Relaxed surfaces of BBe9O9N (Cm)

Miller indices refer to the conventional cell with roughly a = 9.9 Å, b = 2.7 Å, c = 10.2 Å, beta = 93.0°. A slab's termination, or an adsorbate's site, needn't be the most stable one. Unless it was free, the lattice is the bulk crystal's, which may come from another functional.

A (10-2) slab (5 B, 45 Be, 5 N and 45 O atoms), relaxed in r2SCAN with the first 40 atoms held:
100
Lattice="2.6616 0 0 0 21.8195 0 0 0 23.6075" pbc="T T F"
N 0 16.983 9.738
Be 0 15.3 9.811
O 0 21.247 9.847
Be 0 2.178 9.858
O 0 3.829 9.869
Be 0 6.535 9.856
O 0 8.187 9.882
Be 0 10.903 9.875
O 0 12.589 9.917
Be 0 19.6 9.855
O 0 1.634 11.405
Be 0 4.358 11.414
O 0 6.018 11.412
Be 0 8.737 11.424
O 0 10.344 11.39
B 0 13.079 11.424
O 0 14.654 11.373
Be 0 17.437 11.364
O 0 19.103 11.411
Be 0 21.798 11.394
Be 1.331 10.93 12.138
N 1.331 12.613 12.065
Be 1.331 2.165 12.183
O 1.331 3.817 12.209
Be 1.331 6.533 12.202
O 1.331 8.219 12.244
Be 1.331 15.23 12.182
O 1.331 16.877 12.173
Be 1.331 19.627 12.185
O 1.331 21.278 12.196
O 1.331 1.648 13.739
O 1.331 5.974 13.717
O 1.331 10.284 13.7
Be 1.331 13.067 13.691
O 1.331 14.733 13.738
Be 1.331 17.428 13.721
O 1.331 19.083 13.732
Be 1.331 21.808 13.741
Be 1.331 4.367 13.75
B 1.331 8.709 13.751
O 0 19.065 6.62
O 0 1.582 6.816
O 0 5.987 6.788
O 0 10.36 6.788
O 0 14.728 6.774
B 0 0.211 7.014
Be 0 4.516 7.008
Be 0 8.889 7.015
Be 0 13.262 7.026
Be 0 17.608 7.004
Be 1.331 19.721 7.033
N 1.331 21.384 7.273
Be 1.331 6.548 7.426
Be 1.331 10.92 7.426
Be 1.331 15.292 7.419
Be 1.331 2.178 7.497
O 1.331 3.807 7.474
O 1.331 8.199 7.506
O 1.331 12.565 7.524
O 1.331 16.952 7.464
O 1.331 1.648 9.074
O 1.331 6.004 9.088
Be 1.331 8.759 9.138
O 1.331 10.384 9.096
Be 1.331 13.141 9.144
O 1.331 14.725 9.068
O 1.331 19.005 9.109
Be 1.331 21.801 9.1
Be 1.331 4.387 9.153
B 1.331 17.533 9.222
Be 0 6.622 14.247
O 0 3.857 14.422
N 0 8.231 14.37
Be 0 2.283 14.483
Be 0 10.88 14.488
O 0 12.496 14.474
Be 0 15.288 14.481
O 0 16.908 14.494
Be 0 19.657 14.481
O 0 21.276 14.496
O 0 1.748 16.117
Be 0 8.586 16.108
O 0 10.313 16.098
O 0 14.711 16.099
O 0 19.122 16.113
Be 0 0.079 16.183
Be 0 13.046 16.159
Be 0 17.46 16.18
Be 1.331 11 16.588
Be 1.331 15.407 16.585
Be 1.331 19.837 16.584
Be 1.331 2.406 16.68
O 1.331 8.035 16.773
O 1.331 12.483 16.79
O 1.331 16.884 16.801
O 1.331 21.314 16.8
Be 1.331 6.665 17.399
N 1.331 3.806 17.46
B 0 4.436 17.527
O 0 5.884 17.599

A (010) slab (8 B, 72 Be, 8 N and 72 O atoms), relaxed in r2SCAN:
160
Lattice="9.9017 0 0 -0.5442 10.2552 0 0 0 22.7357" pbc="T T F"
O 2.434 1.288 6.689
O 9.697 1.48 6.747
O 6.278 3.352 6.712
O 3.661 3.612 6.715
O 0.242 5.435 6.694
O 7.5 5.705 6.696
O 4.072 7.441 6.717
O 1.468 7.808 6.736
Be 3.717 2.079 6.847
O 8.013 9.651 6.777
N 5.195 9.897 6.81
Be 7.167 0.213 6.905
Be 1.21 2.141 6.891
Be 5.036 4.233 6.878
Be 7.53 4.19 6.877
Be 1.499 6.283 6.884
Be 8.889 6.294 6.872
Be 5.302 8.333 6.9
Be 2.877 8.393 6.865
B 9.688 0.121 7.097
Be 2.763 4.094 7.947
Be 0.129 4.445 7.948
Be 2.289 0.34 7.988
O 7.383 1.321 8.035
O 4.693 1.559 8.028
Be 8.783 2.073 8.015
Be 6.161 2.369 7.968
O 1.291 3.295 7.976
O 8.57 3.66 7.983
O 5.163 5.368 7.992
O 2.496 5.701 7.993
Be 6.609 6.176 7.951
Be 3.96 6.476 7.961
O 9.002 7.424 7.991
O 6.378 7.783 7.999
Be 0.551 8.25 7.986
Be 7.822 8.531 7.992
O 3 9.53 8.029
B 4.466 10.246 8.025
N 0.187 9.895 8.092
O 0.213 5.372 9.348
Be 7.193 0.372 9.397
O 2.419 1.302 9.362
O 9.639 1.559 9.379
Be 3.853 2.037 9.371
Be 1.219 2.378 9.377
O 6.248 3.318 9.364
O 3.601 3.658 9.361
Be 7.705 4.103 9.375
Be 5.054 4.446 9.371
O 7.448 5.711 9.353
Be 1.669 6.165 9.373
Be 8.904 6.487 9.37
O 4.053 7.407 9.363
O 1.415 7.788 9.373
Be 5.493 8.245 9.382
Be 2.88 8.555 9.373
O 7.959 9.541 9.384
N 5.133 9.899 9.404
B -0.534 10.238 9.431
Be 2.254 0.37 10.693
O 7.367 1.311 10.71
O 4.689 1.558 10.703
Be 8.799 2.04 10.707
Be 6.159 2.385 10.696
O 1.295 3.321 10.693
O 8.56 3.656 10.695
Be 2.762 4.099 10.69
Be 0.107 4.451 10.689
O 5.161 5.379 10.7
O 2.499 5.708 10.701
Be 6.616 6.166 10.69
Be 3.953 6.49 10.693
O 9.001 7.417 10.696
O 6.373 7.788 10.697
Be 0.549 8.239 10.7
Be 7.825 8.555 10.705
O 3.003 9.544 10.702
N 0.185 9.895 10.716
B 4.422 10.243 10.701
Be 7.205 0.37 12.042
O 2.416 1.311 12.026
O 9.64 1.558 12.033
Be 3.848 2.04 12.029
Be 1.208 2.385 12.04
O 6.246 3.321 12.043
O 3.609 3.656 12.041
Be 7.712 4.099 12.045
Be 5.058 4.451 12.047
O 0.211 5.379 12.035
O 7.45 5.708 12.035
Be 1.666 6.166 12.046
Be 8.904 6.49 12.042
O 4.05 7.417 12.04
O 1.422 7.788 12.038
Be 5.5 8.239 12.036
Be 2.874 8.555 12.031
O 7.953 9.544 12.033
N 5.135 9.895 12.02
B -0.529 10.243 12.035
Be 2.243 0.372 13.338
N 0.182 9.899 13.332
B 4.416 10.238 13.304
O 7.37 1.302 13.374
O 4.688 1.559 13.356
Be 8.804 2.037 13.364
Be 6.17 2.378 13.358
O 1.298 3.318 13.372
O 8.552 3.658 13.374
Be 2.755 4.103 13.361
Be 0.103 4.446 13.365
O 5.163 5.372 13.387
O 2.497 5.711 13.383
Be 6.62 6.165 13.363
Be 3.953 6.487 13.366
O 9.004 7.407 13.373
O 6.366 7.788 13.363
Be 0.542 8.245 13.354
Be 7.831 8.555 13.363
O 3.008 9.541 13.352
N 5.137 9.895 14.644
Be 7.24 0.34 14.748
O 2.432 1.321 14.701
O 9.644 1.559 14.708
Be 3.832 2.073 14.721
O 0.212 5.368 14.743
O 7.447 5.701 14.743
O 4.051 7.424 14.745
O 1.427 7.783 14.737
Be 2.871 8.531 14.744
O 7.951 9.53 14.707
B -0.485 10.246 14.711
Be 1.21 2.369 14.767
O 6.242 3.295 14.759
O 3.619 3.66 14.753
Be 7.714 4.094 14.788
Be 5.079 4.445 14.788
Be 1.658 6.176 14.785
Be 8.911 6.476 14.775
Be 5.502 8.25 14.75
B 4.737 0.121 15.639
Be 2.216 0.213 15.831
Be 6.161 2.141 15.845
Be 0.351 8.333 15.835
Be 8.668 2.079 15.889
Be 0.085 4.233 15.857
Be 2.579 4.19 15.859
Be 3.938 6.294 15.864
Be 6.45 6.283 15.852
Be 7.828 8.393 15.871
N 0.244 9.897 15.925
O 7.385 1.288 16.046
O 4.746 1.48 15.988
O 1.327 3.352 16.024
O 8.612 3.612 16.021
O 5.193 5.435 16.042
O 2.549 5.705 16.04
O 9.023 7.441 16.019
O 6.419 7.808 16
O 3.062 9.651 15.959

A (31-6) slab (8 B, 72 Be, 8 N and 72 O atoms), relaxed in r2SCAN with the first 80 atoms held:
160
Lattice="6.3601 0 0 2.2718 15.8534 0 0 0 22.9559" pbc="T T F"
N 6.087 0.9 9.391
O 3.596 0.446 9.463
B 4.697 1.573 9.507
Be 0.91 2.098 9.453
O 6.565 3.572 9.478
O 2.812 4.03 9.545
Be 1.32 4.728 9.506
Be 3.955 5.27 9.509
O 3.185 6.708 9.496
O 5.823 7.241 9.515
Be 4.325 7.913 9.498
Be 6.949 8.45 9.492
O 6.195 9.896 9.491
O 2.453 10.412 9.503
Be 7.327 11.102 9.481
Be 3.584 11.615 9.494
O 2.826 13.054 9.496
O 5.469 13.618 9.484
Be 3.953 14.281 9.455
Be 6.604 14.811 9.491
N 4.416 2.48 10.731
Be 0.01 0.008 10.795
Be 2.661 0.538 10.832
O 1.925 2.026 10.803
B 3.026 3.153 10.847
Be 5.6 3.678 10.793
O 4.894 5.152 10.818
Be 6.01 6.308 10.847
Be 2.284 6.85 10.849
O 1.514 8.288 10.836
Be 2.655 9.493 10.838
Be 5.278 10.03 10.832
O 4.524 11.476 10.831
O 7.142 11.992 10.843
Be 5.657 12.682 10.821
Be 1.913 13.195 10.835
O 7.515 14.634 10.836
O 3.799 15.198 10.824
O 1.141 5.61 10.885
O 4.153 8.821 10.855
Be 4.699 1.588 12.135
O 6.615 3.606 12.143
N 2.746 4.06 12.071
Be 3.929 5.258 12.134
O 3.572 0.361 12.176
O 6.216 0.925 12.165
Be 0.99 2.118 12.172
B 1.356 4.733 12.187
O 3.223 6.732 12.158
O 5.83 7.191 12.225
Be 4.339 7.888 12.187
Be 6.974 8.43 12.189
O 6.203 9.868 12.177
O 2.482 10.401 12.195
Be 7.344 11.073 12.178
Be 3.607 11.61 12.172
O 2.853 13.056 12.171
O 5.472 13.572 12.184
Be 3.986 14.262 12.161
Be 6.602 14.775 12.175
N 1.075 5.64 13.411
Be 2.66 0.502 13.515
O 1.902 1.941 13.516
O 4.545 2.505 13.505
Be 3.029 3.168 13.475
Be 5.68 3.698 13.512
O 4.944 5.186 13.484
B 6.045 6.313 13.528
Be 2.258 6.838 13.474
O 1.552 8.312 13.498
Be 2.668 9.468 13.527
Be 5.303 10.01 13.529
O 4.532 11.448 13.517
O 7.171 11.981 13.535
Be 5.673 12.653 13.519
Be 1.937 13.19 13.513
O 7.542 14.636 13.511
O 3.801 15.152 13.524
Be 2.315 15.842 13.501
O 4.159 8.771 13.565
O 3.576 0.468 6.779
O 6.57 3.534 6.819
O 3.237 6.728 6.823
O 5.829 7.287 6.838
O 6.246 9.912 6.828
O 2.475 10.515 6.824
N 5.278 13.681 6.781
O 6.165 0.896 6.892
O 2.824 4.111 6.858
O 2.898 13.144 6.871
Be 6.293 14.856 6.919
Be 4.713 1.383 7.022
Be 0.746 2.106 7.01
Be 1.357 4.526 7.007
Be 3.752 5.301 7.002
Be 4.371 7.726 6.997
Be 6.756 8.486 6.997
Be 7.365 10.939 6.983
Be 3.448 11.691 6.981
B 3.97 14.08 7.097
Be 2.559 0.526 8.006
Be 5.619 12.71 8.04
N 3.641 15.196 8.042
B 6.356 0 8.123
O 1.871 1.996 8.105
Be 3.008 3.132 8.108
Be 5.629 3.694 8.114
O 4.868 5.13 8.13
O 1.143 5.65 8.139
Be 6.021 6.323 8.098
Be 2.262 6.875 8.084
O 1.519 8.314 8.119
O 4.139 8.828 8.128
Be 2.665 9.527 8.079
Be 5.265 10.055 8.09
O 4.504 11.464 8.15
O 7.135 12.039 8.116
Be 8.244 13.256 8.107
O 7.516 14.731 8.077
O 4.491 2.463 8.187
O 3.285 6.752 14.842
N 5.78 7.218 14.763
Be 6.929 8.438 14.838
O 3.591 0.371 14.884
O 6.213 0.894 14.885
Be 4.735 1.569 14.9
Be 0.979 2.101 14.912
O 6.587 3.537 14.892
O 2.866 4.092 14.874
Be 1.364 4.751 14.863
Be 4.003 5.267 14.913
B 4.407 7.843 14.901
O 6.243 9.897 14.885
Be 3.656 11.628 14.948
O 2.867 13.029 14.897
O 5.49 13.567 14.897
Be 4.011 14.248 14.916
Be 6.617 14.791 14.913
O 2.503 10.336 14.988
Be 7.351 11.081 14.952
B 2.786 9.197 15.862
Be 2.473 0.544 16.01
Be 3.083 2.968 15.993
Be 5.473 3.688 16.018
Be 6.078 6.127 15.975
Be 2.165 6.884 15.993
Be 5.104 10.025 16.003
Be 5.728 12.477 16.036
Be 8.111 13.223 16.025
Be 2.358 15.646 16.009
O 1.693 8.383 16.098
N 4.118 8.773 16.051
O 1.951 1.972 16.181
O 4.532 2.513 16.182
O 4.956 5.116 16.188
O 1.203 5.747 16.161
O 4.608 11.463 16.201
O 7.184 12.033 16.209
O 7.587 14.646 16.186
O 3.814 15.204 16.188

A (11-2) slab (5 B, 45 Be, 5 N and 45 O atoms), relaxed in r2SCAN with the first 40 atoms held:
100
Lattice="5.1266 0 0 -1.9074 11.409 0 0 0 23.4988" pbc="T T F"
O 3.08 0.325 9.832
O 1.635 2.566 9.841
O -1.186 7.11 9.848
Be 0.219 7.984 9.842
Be -1.204 10.286 9.827
B 4.445 1.111 9.857
Be 3.02 3.382 9.857
O 0.206 4.812 9.851
Be 1.621 5.678 9.852
O 2.525 9.38 9.851
N 4.788 1.443 11.331
Be 1.129 2.27 11.367
O 3.488 3.609 11.419
Be -0.22 4.522 11.399
O 2.098 5.936 11.402
Be 3.494 6.82 11.389
O 0.681 8.225 11.396
Be 2.083 9.096 11.391
O -0.704 10.543 11.385
Be 0.703 11.397 11.389
Be 0.013 0.003 12.138
O 2.389 1.451 12.143
B 3.754 2.237 12.168
O 0.945 3.693 12.151
Be 2.329 4.508 12.168
O -0.485 5.939 12.162
Be 0.93 6.805 12.163
O 3.249 8.236 12.159
Be -0.472 9.11 12.153
O 1.834 10.506 12.161
N 4.097 2.57 13.641
O 0.512 0.26 13.695
Be 1.919 1.115 13.699
Be 0.438 3.396 13.677
O 2.797 4.735 13.73
Be -0.911 5.648 13.709
O 1.407 7.063 13.713
Be 2.803 7.946 13.7
O -0.01 9.352 13.706
Be 1.392 10.222 13.701
O 3.512 3.682 6.818
O 2.087 5.964 6.801
O 0.718 8.303 6.813
N -0.862 10.623 6.835
O 4.88 1.349 6.862
Be 1.029 2.152 7.009
Be -0.362 4.474 7.003
Be 3.346 6.753 7.005
Be 1.998 9.096 6.974
Be 0.49 11.335 6.979
Be 3.707 2.242 7.432
Be 2.323 4.535 7.413
Be 0.929 6.865 7.415
Be -0.507 9.165 7.383
B 0.047 0.006 7.518
O 2.321 1.441 7.498
O 0.9 3.662 7.488
O -0.492 5.967 7.488
O 3.223 8.224 7.512
O 1.83 10.597 7.504
N 0.342 0.329 9.078
Be 1.813 1.123 9.085
O 4.176 2.484 9.137
Be 0.454 3.375 9.106
O 2.79 4.808 9.119
Be 4.169 5.686 9.099
O 1.372 7.09 9.11
Be 2.759 7.967 9.094
O -0.014 9.404 9.141
Be 1.364 10.255 9.086
Be 4.422 1.105 14.383
O 1.702 2.583 14.443
B 3.048 3.339 14.406
Be 1.613 5.638 14.377
Be 0.219 7.926 14.43
Be -1.182 10.225 14.416
O 3.045 0.226 14.479
O 0.257 4.826 14.464
O -1.178 7.054 14.486
O 2.555 9.36 14.476
N 3.418 3.702 15.934
O -0.197 1.406 16.079
Be 1.221 2.217 16.117
Be -0.257 4.564 16.063
O 2.126 5.83 16.128
Be 3.559 6.796 16.142
O 0.707 8.193 16.076
Be 2.12 9.09 16.122
O -0.714 10.49 16.071
Be 0.703 11.353 16.126
B 2.229 4.406 16.372
Be 3.605 2.166 16.498
Be -0.587 8.995 16.545
Be 3.138 11.3 16.538
Be 0.841 6.713 16.586
O 1.074 3.756 16.681
O 2.359 1.374 16.765
O -0.415 5.948 16.79
O 3.277 8.208 16.767
O 1.882 10.515 16.767
